Relaxed surfaces of LiInTe2 (I-42d)

Miller indices refer to the conventional cell with roughly a = 6.3 Å, c = 12.3 Å. A slab's termination, or an adsorbate's site, needn't be the most stable one. Unless it was free, the lattice is the bulk crystal's, which may come from another functional.

A (110) slab (6 In, 6 Li and 12 Te atoms), relaxed in r2SCAN+rVV10:
24
Lattice="7.6567 0 0 -2.4939 7.2392 0 0 0 25.5846" pbc="T T F"
Te 3.841 2.802 6.607
Te -1.341 6.348 6.925
Li 6.258 3.627 7.406
In 3.533 0.355 7.567
Li 2.805 3.511 9.037
In 5.167 7.159 9.329
Te 0.184 2.703 9.402
Te 2.546 6.198 9.414
Te 3.878 2.675 11.5
In -1.142 3.557 11.717
Te -1.168 6.346 11.661
Li 1.401 7.202 11.687
In 2.686 3.557 13.868
Te 2.66 6.346 13.923
Li -2.428 7.202 13.897
Te 0.05 2.675 14.085
Te 4.012 2.703 16.183
Te -1.282 6.198 16.171
In 1.338 7.159 16.256
Li -1.024 3.511 16.547
In 7.361 0.355 18.018
Li 2.43 3.627 18.179
Te 2.487 6.348 18.66
Te 0.013 2.802 18.977

A (101) slab (6 In, 6 Li and 12 Te atoms), relaxed in r2SCAN+rVV10 with the first 11 atoms held:
24
Lattice="6.2873 0 0 -3.1436 6.9816 0 0 0 30.5619" pbc="T T F"
Te 1.572 6.208 12.164
Li 3.144 4.151 12.784
Te 1.664 2.051 13.486
Li 0 6.934 14.187
Te -1.572 4.876 14.807
In 0 2.735 15.591
Te 4.623 0.636 16.292
In 3.144 5.518 16.994
Te 1.572 3.377 17.778
Li 3.144 1.32 18.398
Te -1.48 6.202 19.099
Te 1.196 4.844 7.395
Li 3.155 6.538 7.492
Li 2.866 3.117 8.594
Te 1.641 0.764 9.182
In 0.159 5.541 9.833
Te 4.648 3.517 10.609
In -0.013 1.381 11.356
Li 0.127 4.21 19.977
Te 4.869 1.998 20.424
In 3.205 6.739 21.356
In 2.786 2.444 22.139
Te 1.444 4.811 22.332
Te 1.678 0.396 23.514

A (102) slab (10 In, 10 Li and 20 Te atoms), relaxed in r2SCAN+rVV10:
40
Lattice="6.2873 0 0 0 17.7076 0 0 0 23.323" pbc="T T F"
Te 1.396 8.81 6.74
Te 1.427 13.313 6.746
Te 1.653 17.663 6.853
Te 1.5 4.389 6.999
Li 2.98 6.735 7.211
Li 2.818 11.026 7.24
In 2.863 2.181 7.837
In 2.837 15.301 7.753
In 0.204 8.874 9.159
Te 4.788 11.119 9.175
Li 0.241 13.201 9.218
Li 0.186 17.634 9.247
Te 4.663 6.708 9.343
In 0.072 4.558 9.41
Te 4.91 15.454 9.532
Te 4.921 2.129 9.611
In 3.28 11.055 11.486
Li 3.198 6.707 11.587
Li 3.198 2.109 11.736
Te 1.739 4.408 11.662
Te 1.567 8.852 11.662
Te 1.569 13.262 11.662
Te 1.567 17.672 11.661
In 3.28 15.469 11.837
Te 4.921 6.687 13.712
Te 4.91 11.07 13.791
In 0.072 4.258 13.913
Te 4.663 2.107 13.98
Li 0.186 8.89 14.076
Li 0.241 13.323 14.105
Te 4.788 15.405 14.148
In 0.204 17.65 14.164
In 2.863 6.635 15.486
In 2.837 11.223 15.57
Li 2.98 2.081 16.112
Li 2.818 15.497 16.084
Te 1.5 4.427 16.324
Te 1.653 8.86 16.47
Te 1.396 0.006 16.583
Te 1.427 13.211 16.577

A (211) slab (8 In, 8 Li and 16 Te atoms), relaxed in r2SCAN+rVV10 with the first 12 atoms held:
32
Lattice="7.6567 0 0 -0.0875 11.7336 0 0 0 24.9285" pbc="T T F"
Li 2.494 6.699 10.599
Te -0.028 7.463 10.982
In 1.247 2.507 11.284
Te 6.306 3.369 11.707
In 7.569 10.049 11.97
Te 4.972 10.96 12.273
Li 6.322 5.857 12.656
Te 3.801 6.67 12.918
Li 5.075 1.665 13.341
Te 2.554 2.429 13.724
In 3.741 9.207 14.027
Te 1.144 10.069 14.45
Te 6.504 5.06 7.373
Te 5.01 0.796 7.748
Li 1.482 6.024 7.886
Li 7.558 0.438 8.061
Te 3.352 8.312 8.542
In 5.682 7.085 8.997
In 5.225 3.138 9.094
Te 2.607 4.163 9.493
Li 3.957 10.817 9.664
Te 1.341 11.663 10.187
In 2.513 5.008 14.797
Te 7.557 5.992 15.148
Li 1.376 0.862 15.693
Te 6.363 1.488 15.785
Li 7.371 8.545 16.189
In 5.873 4.115 16.266
Te 4.744 9.065 16.641
In 4.347 0.014 17.104
Te 3.624 5.124 17.327
Te 2.195 0.91 18.248

A (001) slab (6 In, 6 Li and 12 Te atoms), relaxed in r2SCAN+rVV10:
24
Lattice="6.2873 0 0 0 6.2873 0 0 0 33.0413" pbc="T T F"
Te 2.068 1.89 6.586
Li 0.012 2.823 8.045
In 2.636 0.439 8.684
Te 1.425 4.573 9.937
Te 4.778 1.597 10.059
Li 3.146 3.171 11.58
In 6.257 6.189 11.719
Te 1.656 1.548 13.24
Te 4.592 4.661 13.335
In 6.281 3.071 14.897
Li 3.1 6.267 14.912
Te 4.715 1.422 16.521
Te 1.572 4.715 16.521
In 3.15 3.071 18.144
Li 0.044 6.267 18.129
Te 4.839 4.661 19.706
Te 1.488 1.548 19.801
In 3.174 6.189 21.322
Li 6.285 3.171 21.462
Te 4.653 1.597 22.983
Te 1.719 4.573 23.104
In 0.508 0.439 24.358
Li 3.132 2.823 24.997
Te 1.075 1.89 26.455

A (110) slab (10 In, 10 Li and 20 Te atoms), relaxed in r2SCAN+rVV10 with the first 16 atoms held:
40
Lattice="7.6567 0 0 -2.4939 7.2392 0 0 0 34.4761" pbc="T T F"
Te 2.641 6.387 13.839
Li 0 0 13.904
In 2.581 3.62 13.904
Te -0.016 2.662 13.969
In 3.828 0 16.127
Li -1.247 3.62 16.127
Te -1.263 6.281 16.062
Te 3.888 2.768 16.192
In 0 0 18.349
Te 0.06 2.768 18.284
Li 2.581 3.62 18.349
Te 2.565 6.281 18.415
Te 3.812 2.662 20.507
Li 3.828 0 20.572
In -1.247 3.62 20.572
Te -1.187 6.387 20.637
Te 3.742 2.854 6.591
Te -1.417 6.387 6.885
Li 6.18 3.663 7.327
In 3.455 0.397 7.53
Li 2.724 3.533 9.044
Te 0.091 2.744 9.326
In 5.093 7.198 9.291
Te 2.472 6.234 9.368
Te 3.779 2.719 11.523
Li 3.811 0.006 11.631
In -1.235 3.598 11.633
Te -1.251 6.385 11.63
Li 7.639 0.006 22.845
In 2.593 3.598 22.843
Te 2.577 6.385 22.846
Te -0.05 2.719 22.953
Te 3.92 2.744 25.15
Te -1.356 6.234 25.109
In 1.265 7.198 25.185
Li -1.104 3.533 25.432
In 7.283 0.397 26.946
Li 2.351 3.663 27.149
Te 2.412 6.387 27.591
Te -0.086 2.854 27.885
